Relaxed structures: P21/c Pd7Se2(10-1) on Cmcm YGe(001)

2 cells of Pd7Se2(10-1) on 5 of YGe(001), with [010] along [010]; the film is strained by +0.3% and −0.4% in the plane and +0.2% along its normal. The learned potential PET-MAD placed the film on the substrate, for up to three pairs of terminations. DFT then relaxed up to 6 Å on each side of the interface, with the rest of the substrate held and the rest of the film rigid, and the same atoms of each slab alone.

The interface (30 Ge, 70 Pd, 20 Se and 30 Y atoms), relaxed in r2SCAN+rVV10:
150
Lattice="0 10.6851 0 -10.6909 5.3425 0 0 0 36" pbc="T T F"
Ge -8.549 4.721 6.531
Ge -4.272 4.721 6.531
Ge -10.687 10.063 6.531
Ge -6.41 10.063 6.531
Ge -2.134 10.063 6.531
Y -10.689 6.824 6.586
Y -6.413 6.824 6.586
Y -2.136 6.823 6.586
Y -8.551 12.166 6.586
Y -4.275 12.166 6.586
Y -6.412 3.929 8.532
Y -2.136 3.929 8.532
Ge -8.552 6.303 8.546
Ge -4.275 6.303 8.546
Y -8.55 9.272 8.532
Y -4.274 9.272 8.532
Ge -10.69 11.645 8.546
Ge -6.413 11.645 8.546
Ge -2.137 11.645 8.546
Y -10.688 14.614 8.532
Ge -8.552 4.486 10.567
Ge -4.276 4.486 10.567
Ge 0 4.486 10.567
Y -10.689 6.862 10.557
Y -6.412 6.862 10.557
Y -2.136 6.862 10.557
Ge -6.414 9.829 10.567
Ge -2.138 9.829 10.567
Y -8.55 12.205 10.557
Y -4.274 12.205 10.557
Y -6.412 3.942 12.542
Y -2.151 3.95 12.542
Ge -8.552 6.338 12.542
Ge -0.011 6.322 12.538
Y -8.556 9.292 12.545
Y -4.283 9.285 12.535
Y -0.003 9.284 12.516
Ge -6.414 11.66 12.527
Ge -2.122 11.694 12.533
Ge -4.293 6.322 12.571
Ge -8.557 4.59 14.537
Ge -0.052 4.569 14.536
Y -10.671 6.93 14.509
Y -6.46 6.921 14.537
Y -2.136 6.913 14.507
Ge -6.387 9.948 14.545
Ge -2.126 9.944 14.484
Y -8.574 12.268 14.47
Y -4.246 12.285 14.467
Ge -4.286 4.564 14.613
Ge -6.393 11.814 16.347
Ge -4.37 6.38 16.402
Y -0.013 9.161 16.49
Ge -0.08 6.161 16.599
Ge -8.45 6.28 16.607
Y -8.553 9.302 16.623
Y -4.178 9.318 16.686
Ge -2.017 11.461 16.662
Y -2.239 4.001 16.975
Y -6.494 4.061 17.006
Pd -4.14 12.419 17.296
Pd -10.656 7.245 17.379
Pd -8.581 12.124 17.439
Pd -2.213 7.196 17.485
Se -6.452 8.655 18.379
Pd -9.461 5.018 18.595
Pd -10.431 9.937 18.565
Pd -1.757 9.867 18.606
Pd -4.876 6.776 18.8
Pd -6.29 12.179 18.902
Pd -8.515 7.513 19.048
Pd -10.612 12.908 19.016
Pd -1.997 2.048 19.137
Pd -4.552 3.816 19.144
Se -8.145 13.778 19.412
Se -2.875 5.62 19.482
Pd -4.437 9.409 19.573
Pd -6.931 5.255 19.868
Se -4.171 11.772 19.944
Pd -7.67 10.043 20.023
Se -0.585 3.369 20.684
Se -1.008 8.831 20.822
Pd -10.252 5.496 21.213
Pd -3.374 7.599 21.223
Pd -6.266 7.684 21.202
Pd -10.108 10.863 21.286
Pd -6.401 13.439 21.355
Pd -3.354 2.741 21.456
Pd -2.561 10.574 21.479
Pd -9.267 13.556 21.644
Pd -2.091 5.093 21.713
Pd -4.916 5.237 21.742
Pd -9.109 8.201 21.654
Pd -5.417 10.64 21.922
Se -7.984 6.086 22.096
Se -7.895 11.464 22.091
Pd -0.98 1.971 22.726
Pd -0.998 7.36 22.782
Se -4.825 8.585 23.157
Se -4.889 3.309 23.289
Pd -7.529 4.161 23.577
Pd -7.529 9.503 23.577
Pd -3.579 6.539 23.795
Pd -10.397 9.614 23.785
Pd -3.579 11.881 23.795
Pd -10.397 14.956 23.785
Pd -2.543 3.906 24.087
Pd -6.457 6.938 24.072
Pd -2.543 9.249 24.087
Pd -6.457 12.28 24.072
Pd -9.326 6.84 24.265
Pd -9.326 12.183 24.265
Se -1.378 5.998 24.748
Se -1.378 11.341 24.748
Pd -5.027 4.69 25.19
Pd -5.027 10.032 25.19
Se -8.898 8.851 25.642
Se -8.898 14.194 25.642
Pd -0.809 2.704 25.995
Pd -0.809 8.046 25.995
Pd -7.604 5.569 26.203
Pd -7.604 10.912 26.203
Pd -3.606 2.383 26.325
Pd -3.606 7.726 26.325
Pd -10.391 5.341 26.441
Pd -6.626 8.234 26.449
Pd -10.391 10.683 26.441
Pd -6.626 13.577 26.449
Pd -2.493 4.985 26.839
Pd -2.493 10.327 26.839
Se -5.354 6.157 27.126
Se -5.354 11.5 27.126
Pd -9.142 7.483 27.652
Pd -9.142 12.826 27.652
Pd -5.01 4.039 28.366
Pd -5.01 9.381 28.366
Pd -1.018 1.433 28.558
Pd -7.832 4.321 28.65
Pd -1.018 6.775 28.558
Pd -7.832 9.664 28.65
Se -2.55 3.405 28.757
Pd -0.158 4.088 28.762
Se -2.55 8.747 28.757
Pd -0.158 9.43 28.762
Pd -3.783 6.591 28.922
Pd -6.742 6.938 28.934
Pd -3.783 11.934 28.922
Pd -6.742 12.281 28.934
Se -9.434 5.947 29.51
Se -9.434 11.289 29.51

The strained slab of P21/c Pd7Se2(10-1) alone (70 Pd and 20 Se atoms), relaxed in r2SCAN+rVV10:
90
Lattice="0 10.6851 0 -10.6909 5.3425 0 0 0 25.6" pbc="T T F"
Pd -3.384 2.132 7.113
Pd -3.383 7.473 7.117
Se -7.572 8.607 7.18
Se -7.57 13.949 7.179
Pd -2.178 4.426 7.841
Pd -2.175 9.768 7.84
Pd -6.237 6.594 7.87
Pd -10.073 9.607 7.855
Pd -6.235 11.936 7.87
Pd -10.071 14.947 7.855
Pd -5.276 3.849 8.053
Pd -5.277 9.191 8.055
Pd -9.006 6.926 8.165
Pd -9.003 12.268 8.165
Pd -1.01 1.513 8.347
Pd -1.006 6.854 8.344
Se -4.03 5.828 8.605
Se -4.027 11.17 8.601
Pd -7.686 4.717 9.185
Pd -7.686 10.059 9.185
Se -0.826 3.502 9.677
Se -0.827 8.842 9.677
Pd -3.484 2.591 10.041
Pd -3.483 7.936 10.042
Pd -10.236 5.556 10.347
Pd -6.336 7.859 10.291
Pd -10.235 10.9 10.348
Pd -6.335 13.201 10.29
Pd -2.41 5.203 10.563
Pd -9.207 8.233 10.568
Pd -2.409 10.546 10.562
Pd -9.206 13.576 10.568
Pd -5.259 5.27 10.802
Pd -5.256 10.613 10.8
Se -7.942 6.174 11.13
Se -7.941 11.517 11.13
Pd -1.048 2.064 11.68
Pd -1.048 7.406 11.68
Se -4.784 3.27 12.153
Se -4.785 8.613 12.153
Pd -7.521 4.179 12.517
Pd -7.521 9.521 12.517
Pd -3.57 6.557 12.736
Pd -10.389 9.632 12.725
Pd -3.57 11.899 12.736
Pd -10.389 14.974 12.725
Pd -2.534 3.924 13.027
Pd -6.448 6.956 13.012
Pd -2.534 9.267 13.027
Pd -6.448 12.298 13.012
Pd -9.318 6.859 13.205
Pd -9.318 12.201 13.205
Se -1.369 6.016 13.688
Se -1.369 11.359 13.688
Pd -5.018 4.708 14.13
Pd -5.018 10.05 14.13
Se -8.89 8.869 14.582
Se -8.89 14.212 14.582
Pd -0.8 2.722 14.935
Pd -0.8 8.064 14.935
Pd -7.595 5.587 15.144
Pd -7.595 10.93 15.144
Pd -3.597 2.401 15.265
Pd -3.597 7.744 15.265
Pd -10.382 5.359 15.381
Pd -6.618 8.252 15.389
Pd -10.382 10.701 15.381
Pd -6.618 13.595 15.389
Pd -2.485 5.003 15.779
Pd -2.485 10.345 15.779
Se -5.346 6.175 16.066
Se -5.346 11.518 16.066
Pd -9.133 7.501 16.592
Pd -9.133 12.844 16.592
Pd -5.001 4.057 17.306
Pd -5.001 9.399 17.306
Pd -1.01 1.451 17.498
Pd -1.01 6.793 17.498
Pd -7.823 4.339 17.59
Pd -7.823 9.681 17.59
Se -2.541 3.423 17.697
Pd -0.149 4.105 17.702
Se -2.541 8.765 17.697
Pd -0.149 9.448 17.702
Pd -3.775 6.609 17.863
Pd -6.733 6.956 17.874
Pd -3.775 11.952 17.863
Pd -6.733 12.299 17.874
Se -9.425 5.965 18.45
Se -9.425 11.307 18.45

The interface (30 Ge, 70 Pd, 20 Se and 30 Y atoms), relaxed in r2SCAN+rVV10:
150
Lattice="0 10.6851 0 -10.6909 5.3425 0 0 0 38.4" pbc="T T F"
Ge -8.549 4.721 7.678
Ge -4.272 4.721 7.678
Y -10.689 6.824 7.733
Y -6.413 6.824 7.733
Y -2.136 6.823 7.733
Ge -10.687 10.063 7.678
Ge -6.41 10.063 7.678
Ge -2.134 10.063 7.678
Y -8.551 12.166 7.733
Y -4.275 12.166 7.733
Y -6.412 3.929 9.68
Y -2.136 3.929 9.68
Ge -8.552 6.303 9.694
Ge -4.275 6.303 9.694
Y -8.55 9.272 9.68
Y -4.274 9.272 9.68
Ge -10.69 11.645 9.694
Ge -6.413 11.645 9.694
Ge -2.137 11.645 9.694
Y -10.688 14.614 9.68
Ge -8.552 4.486 11.715
Ge -4.276 4.486 11.715
Ge 0 4.486 11.715
Y -10.689 6.862 11.705
Y -6.412 6.862 11.705
Y -2.136 6.862 11.705
Ge -6.414 9.829 11.715
Ge -2.138 9.829 11.715
Y -8.55 12.205 11.705
Y -4.274 12.205 11.705
Y -6.414 3.94 13.698
Y -2.151 3.942 13.674
Ge -8.546 6.314 13.69
Ge -4.264 6.333 13.692
Y -8.55 9.278 13.664
Y -4.258 9.274 13.664
Y -0.012 9.282 13.693
Ge -10.685 11.68 13.703
Ge -6.414 11.688 13.685
Ge -2.17 11.668 13.693
Y -0.05 1.564 15.613
Ge -0.015 4.596 15.61
Y -6.374 6.9 15.644
Ge -6.348 9.926 15.621
Ge -8.573 4.543 15.713
Ge -4.257 4.611 15.71
Y -2.127 6.924 15.692
Ge -2.166 9.916 15.713
Y -4.287 12.249 15.697
Y -8.546 12.271 15.7
Ge -8.541 6.326 17.492
Y -8.498 9.264 17.523
Ge -6.521 11.543 17.665
Y -6.36 3.853 17.844
Y -2.031 3.96 17.76
Ge -4.293 6.143 17.822
Y -4.396 9.172 17.824
Ge -10.485 11.526 17.79
Ge -2.233 11.504 17.828
Y -0.096 9.277 18.005
Pd -0.001 1.851 18.41
Pd -2.112 7.173 18.56
Pd -6.461 6.888 18.762
Pd -4.394 12.276 18.771
Se -8.483 13.668 19.612
Pd -4.013 4.475 19.714
Pd -10.408 9.705 19.708
Pd -8.992 5.483 19.752
Pd -2.588 9.825 19.785
Pd -6.153 10.269 19.765
Pd -2.058 2.345 20.07
Se -8.023 8.735 20.131
Pd -10.598 12.474 20.242
Pd -6.566 4.59 20.433
Se -1.734 5.46 20.625
Se -0.516 0.418 20.823
Pd -7.718 12.108 21.332
Se -3.649 8.277 21.536
Pd -7.574 6.902 21.573
Se -3.856 2.824 21.669
Pd -1.028 9.005 22.086
Pd -4.911 11.372 22.106
Pd -0.886 3.793 22.233
Pd -4.938 6.089 22.227
Pd -8.93 14.566 22.185
Pd -8.822 9.32 22.364
Pd -5.868 8.786 22.485
Pd -2.146 1.152 22.619
Pd -6.057 3.243 22.661
Pd -2.22 6.558 22.696
Pd -9.999 6.408 22.859
Pd -10.073 11.717 22.863
Se -7.052 10.815 23.227
Se -7.127 5.336 23.277
Pd -3.441 4.221 23.651
Pd -3.432 9.568 23.66
Se -10.374 13.711 24.172
Se -10.347 8.367 24.267
Pd -7.614 7.438 24.555
Pd -7.701 12.755 24.597
Pd -0.903 5.061 24.79
Pd -4.775 7.329 24.779
Pd -0.903 10.404 24.79
Pd -4.775 12.672 24.779
Pd -1.938 2.351 25.081
Pd -8.716 4.662 25.066
Pd -1.938 7.694 25.081
Pd -8.716 10.005 25.066
Pd -5.846 4.76 25.259
Pd -5.846 10.102 25.259
Se -3.18 5.639 25.662
Se -3.18 10.981 25.662
Pd -10.085 6.875 26.142
Pd -10.085 12.218 26.142
Se -6.3 8.102 26.653
Se -6.3 13.445 26.653
Pd -3.655 3.614 27.004
Pd -3.655 8.957 27.004
Pd -0.775 3.725 27.249
Pd -7.567 6.052 27.226
Pd -0.775 9.067 27.249
Pd -7.567 11.395 27.226
Pd -4.709 6.355 27.485
Pd -8.566 8.724 27.464
Pd -4.709 11.698 27.485
Pd -8.566 14.067 27.464
Pd -1.835 0.994 27.766
Pd -1.835 6.336 27.766
Se -9.859 5.426 28.128
Se -9.859 10.768 28.128
Pd -6.052 4.194 28.624
Pd -6.052 9.537 28.624
Se -2.393 3.079 29.145
Se -2.393 8.422 29.145
Pd -10.079 7.452 29.403
Pd -10.079 12.795 29.403
Pd -7.381 7.367 29.687
Pd -7.381 12.71 29.687
Pd -3.616 5.036 29.778
Pd -3.616 10.378 29.778
Pd -4.581 7.612 29.909
Pd -4.581 12.955 29.909
Pd -0.596 4.533 29.96
Pd -8.451 4.701 29.976
Pd -0.596 9.875 29.96
Pd -8.451 10.043 29.976
Se -5.964 5.642 30.607
Se -5.964 10.984 30.607
Pd -1.754 1.522 30.75
Pd -1.754 6.864 30.75

The strained slab of P21/c Pd7Se2(10-1) alone (70 Pd and 20 Se atoms), relaxed in r2SCAN+rVV10:
90
Lattice="0 10.6851 0 -10.6909 5.3425 0 0 0 25.6" pbc="T T F"
Se -7.689 8.311 7.099
Se -7.668 13.65 7.095
Se -0.785 10.814 7.62
Se -0.793 5.496 7.656
Pd -5.05 7.309 7.692
Pd -2.062 7.604 7.745
Pd -5.057 12.647 7.691
Pd -2.06 2.232 7.754
Pd -9.085 4.835 7.844
Pd -9.1 10.18 7.854
Pd -6.092 4.596 7.982
Pd -6.1 9.934 7.983
Pd -9.984 7.47 8.08
Pd -9.982 12.824 8.083
Pd -3.222 4.906 8.27
Pd -3.22 10.255 8.276
Pd -7.437 6.778 8.976
Pd -7.442 12.12 8.979
Se -3.668 2.78 9.457
Se -3.665 8.125 9.46
Pd -0.761 4.019 9.677
Pd -0.753 9.38 9.667
Pd -4.926 6.029 10.183
Pd -8.724 8.919 10.185
Pd -4.932 11.37 10.184
Pd -8.723 14.27 10.185
Pd -2.006 6.541 10.34
Pd -2.018 1.199 10.352
Pd -5.931 3.344 10.382
Pd -5.931 8.686 10.383
Pd -9.857 6.248 10.611
Pd -9.854 11.588 10.612
Se -7.235 5.404 10.969
Se -7.24 10.745 10.969
Pd -3.334 4.217 11.411
Pd -3.337 9.559 11.415
Se -10.471 13.655 11.846
Se -10.469 8.312 11.851
Pd -7.63 7.406 12.38
Pd -7.63 12.748 12.379
Pd -0.905 5.065 12.545
Pd -4.777 7.333 12.535
Pd -0.905 10.408 12.545
Pd -4.777 12.676 12.535
Pd -1.941 2.355 12.837
Pd -8.718 4.666 12.822
Pd -1.941 7.698 12.837
Pd -8.718 10.009 12.822
Pd -5.848 4.764 13.014
Pd -5.848 10.106 13.014
Se -3.183 5.643 13.417
Se -3.183 10.985 13.417
Pd -10.088 6.879 13.897
Pd -10.088 12.222 13.897
Se -6.302 8.106 14.408
Se -6.302 13.449 14.408
Pd -3.658 3.618 14.76
Pd -3.658 8.961 14.76
Pd -0.778 3.729 15.004
Pd -7.569 6.056 14.982
Pd -0.778 9.071 15.004
Pd -7.569 11.399 14.982
Pd -4.711 6.359 15.24
Pd -8.569 8.728 15.219
Pd -4.711 11.702 15.24
Pd -8.569 14.071 15.219
Pd -1.837 0.998 15.522
Pd -1.837 6.34 15.522
Se -9.861 5.43 15.883
Se -9.861 10.772 15.883
Pd -6.054 4.198 16.379
Pd -6.054 9.541 16.379
Se -2.396 3.083 16.9
Se -2.396 8.426 16.9
Pd -10.081 7.456 17.158
Pd -10.081 12.799 17.158
Pd -7.384 7.371 17.442
Pd -7.384 12.713 17.442
Pd -3.619 5.04 17.533
Pd -3.619 10.382 17.533
Pd -0.598 4.537 17.715
Pd -8.453 4.705 17.731
Pd -4.584 7.616 17.664
Pd -0.598 9.879 17.715
Pd -8.453 10.047 17.731
Pd -4.584 12.959 17.664
Se -5.967 5.646 18.362
Se -5.967 10.988 18.362
Pd -1.756 1.526 18.505
Pd -1.756 6.868 18.505

The interface (30 Ge, 70 Pd, 20 Se and 30 Y atoms), relaxed in r2SCAN+rVV10:
150
Lattice="0 10.6851 0 -10.6909 5.3425 0 0 0 35.84" pbc="T T F"
Ge -8.549 4.721 6.532
Ge -4.272 4.721 6.532
Ge -10.687 10.063 6.532
Ge -6.41 10.063 6.532
Ge -2.134 10.063 6.532
Y -10.689 6.824 6.587
Y -6.413 6.824 6.587
Y -2.136 6.823 6.587
Y -8.551 12.166 6.587
Y -4.275 12.166 6.587
Y -6.412 3.929 8.533
Y -2.136 3.929 8.533
Ge -8.552 6.303 8.547
Ge -4.275 6.303 8.547
Y -8.55 9.272 8.533
Y -4.274 9.272 8.533
Ge -10.69 11.645 8.547
Ge -6.413 11.645 8.547
Ge -2.137 11.645 8.547
Y -10.688 14.614 8.533
Ge -8.552 4.486 10.568
Ge -4.276 4.486 10.568
Ge 0 4.486 10.568
Y -10.689 6.862 10.558
Y -6.412 6.862 10.558
Y -2.136 6.862 10.558
Ge -6.414 9.829 10.568
Ge -2.138 9.829 10.568
Y -8.55 12.205 10.558
Y -4.274 12.205 10.558
Y -6.426 3.936 12.528
Y -2.129 3.918 12.521
Ge -4.304 6.333 12.53
Ge -0.006 6.308 12.54
Y -4.265 9.277 12.515
Y -0.004 9.294 12.549
Ge -6.407 11.678 12.528
Ge -8.591 6.327 12.606
Y -8.57 9.269 12.554
Ge -2.093 11.67 12.594
Ge -4.257 4.584 14.512
Ge -0.05 4.617 14.52
Y -6.475 6.944 14.543
Y -2.162 6.924 14.459
Ge -6.375 9.936 14.494
Ge -2.139 9.929 14.533
Y -8.575 12.313 14.465
Y -4.217 12.288 14.498
Ge -8.568 4.567 14.566
Y -10.678 6.964 14.742
Ge -6.44 11.775 16.294
Ge -4.359 6.336 16.369
Ge -0.028 6.366 16.365
Ge -8.463 6.138 16.636
Y -4.3 9.264 16.604
Ge -2.104 11.506 16.603
Y -6.305 4 16.689
Y -8.392 9.455 16.661
Y -10.671 14.627 16.904
Y -2.532 4.015 17.06
Pd -2.176 7.064 17.498
Pd -4.326 12.179 17.596
Se -0.015 3.086 17.675
Se -6.424 8.257 18.301
Pd -2.293 9.916 18.546
Pd -0.016 5.365 18.626
Pd -8.228 4.576 18.668
Pd -4.315 5.687 18.685
Pd -6.894 11.768 18.651
Se -9.122 12.817 18.717
Pd -9.175 7.082 19.15
Pd -1.45 1.768 19.321
Pd -5.776 3.497 19.366
Pd -4.947 9.972 19.382
Pd -8.213 9.604 19.491
Se -10.637 15.714 19.747
Pd -0.712 7.844 19.767
Se -3.77 2.249 19.947
Pd -2.369 4.297 19.914
Se -3.232 7.875 19.934
Pd -6.56 6.429 19.99
Pd -10.538 8.95 20.739
Pd -8.075 13.328 20.957
Se -6.573 10.232 21.342
Se -6.675 4.606 21.52
Pd -3.913 5.931 21.482
Pd -3.886 11.134 21.591
Pd -1.045 5.888 21.691
Pd -8.969 5.414 21.826
Pd -7.867 8.119 21.808
Pd -1.096 11.082 21.77
Pd -4.952 8.504 21.907
Pd -4.732 3.27 22.022
Pd -8.93 10.832 21.98
Pd -2.128 8.433 22.235
Pd -2.036 3.039 22.392
Se -10.118 12.94 22.535
Se -10.122 7.513 22.609
Pd -6.435 11.864 23.068
Pd -6.356 6.345 23.165
Se -2.623 5.104 23.608
Se -2.623 10.447 23.608
Pd -10.579 9.547 23.968
Pd -10.579 14.889 23.968
Pd -7.712 4.094 24.176
Pd -3.84 7.169 24.186
Pd -7.712 9.436 24.176
Pd -3.84 12.511 24.186
Pd -0.961 1.427 24.462
Pd -4.875 4.459 24.477
Pd -0.961 6.77 24.462
Pd -4.875 9.801 24.477
Pd -8.808 6.834 24.598
Pd -8.808 12.176 24.598
Se -6.027 7.72 25.168
Se -6.027 13.062 25.168
Pd -2.394 3.691 25.58
Pd -2.394 9.034 25.58
Se -9.149 4.89 26.115
Se -9.149 10.232 26.115
Pd -6.645 5.637 26.342
Pd -6.645 10.979 26.342
Pd -10.498 8.106 26.525
Pd -10.498 13.449 26.525
Pd -3.782 6.02 26.66
Pd -3.782 11.363 26.66
Pd -0.716 5.437 26.844
Pd -7.774 8.306 26.838
Pd -0.716 10.779 26.844
Pd -7.774 13.649 26.838
Pd -4.96 3.481 27.27
Pd -4.96 8.823 27.27
Se -2.024 2.214 27.505
Se -2.024 7.556 27.505
Pd -8.928 6.263 28.156
Pd -8.928 11.606 28.156
Pd -2.476 4.331 28.671
Pd -6.297 6.867 28.742
Pd -2.476 9.674 28.671
Pd -6.297 12.209 28.742
Pd -9.951 9.164 28.893
Pd -9.951 14.506 28.893
Pd -7.24 4.231 29.06
Pd -7.24 9.573 29.06
Pd -0.663 1.389 29.269
Se -4.909 4.871 29.34
Pd -0.663 6.732 29.269
Pd -3.598 7.008 29.273
Se -4.909 10.214 29.34
Pd -3.598 12.35 29.273

The strained slab of P21/c Pd7Se2(10-1) alone (70 Pd and 20 Se atoms), relaxed in r2SCAN+rVV10:
90
Lattice="0 10.6851 0 -10.6909 5.3425 0 0 0 25.6" pbc="T T F"
Se -7.211 7.974 7.14
Se -7.21 13.317 7.139
Pd -4.081 6.186 7.694
Se -10.598 10.536 7.74
Pd -4.082 11.528 7.695
Se -10.597 15.878 7.739
Pd -5.35 3.813 8.302
Pd -5.352 9.156 8.302
Pd -8.174 4.454 8.383
Pd -8.175 9.796 8.383
Pd -1.183 1.823 8.462
Pd -9.078 7.019 8.543
Pd -1.183 7.166 8.462
Pd -9.078 12.362 8.542
Pd -2.175 4.557 8.629
Pd -2.174 9.9 8.629
Pd -6.381 6.647 8.987
Pd -6.381 11.989 8.987
Se -3.404 2.553 9.129
Se -3.405 7.897 9.128
Pd -10.449 9.074 9.752
Pd -10.448 14.416 9.752
Se -6.547 4.795 10.482
Se -6.547 10.138 10.483
Pd -3.948 5.776 10.599
Pd -3.948 11.118 10.6
Pd -1.101 5.886 10.864
Pd -7.881 8.138 10.89
Pd -1.1 11.229 10.864
Pd -7.881 13.48 10.89
Pd -4.913 3.131 11.118
Pd -8.899 5.516 11.086
Pd -4.913 8.474 11.118
Pd -8.899 10.858 11.086
Pd -2.125 3.11 11.358
Pd -2.125 8.453 11.358
Se -10.175 7.572 11.688
Se -10.176 12.914 11.687
Pd -6.36 6.351 12.294
Pd -6.36 11.694 12.294
Se -2.61 5.109 12.73
Se -2.61 10.452 12.73
Pd -10.566 9.552 13.09
Pd -10.566 14.894 13.09
Pd -7.698 4.099 13.298
Pd -3.826 7.173 13.309
Pd -7.698 9.441 13.298
Pd -3.826 12.516 13.309
Pd -0.948 1.432 13.585
Pd -4.861 4.463 13.6
Pd -0.948 6.774 13.585
Pd -4.861 9.806 13.6
Pd -8.794 6.838 13.721
Pd -8.794 12.181 13.721
Se -6.014 7.724 14.291
Se -6.014 13.067 14.291
Pd -2.381 3.696 14.703
Pd -2.381 9.038 14.703
Se -9.135 4.895 15.238
Se -9.135 10.237 15.238
Pd -6.631 5.641 15.465
Pd -6.631 10.984 15.465
Pd -10.485 8.111 15.648
Pd -10.485 13.454 15.648
Pd -3.768 6.025 15.782
Pd -3.768 11.367 15.782
Pd -0.703 5.442 15.967
Pd -7.76 8.311 15.96
Pd -0.703 10.784 15.967
Pd -7.76 13.654 15.96
Pd -4.946 3.485 16.393
Pd -4.946 8.828 16.393
Se -2.01 2.219 16.628
Se -2.01 7.561 16.628
Pd -8.914 6.268 17.279
Pd -8.914 11.611 17.279
Pd -2.462 4.336 17.794
Pd -2.462 9.678 17.794
Pd -6.283 6.871 17.864
Pd -6.283 12.214 17.864
Pd -9.938 9.168 18.015
Pd -9.938 14.511 18.015
Pd -7.226 4.236 18.183
Pd -7.226 9.578 18.183
Pd -0.649 1.394 18.391
Pd -0.649 6.737 18.391
Pd -3.584 7.013 18.395
Pd -3.584 12.355 18.395
Se -4.896 4.876 18.463
Se -4.896 10.218 18.463
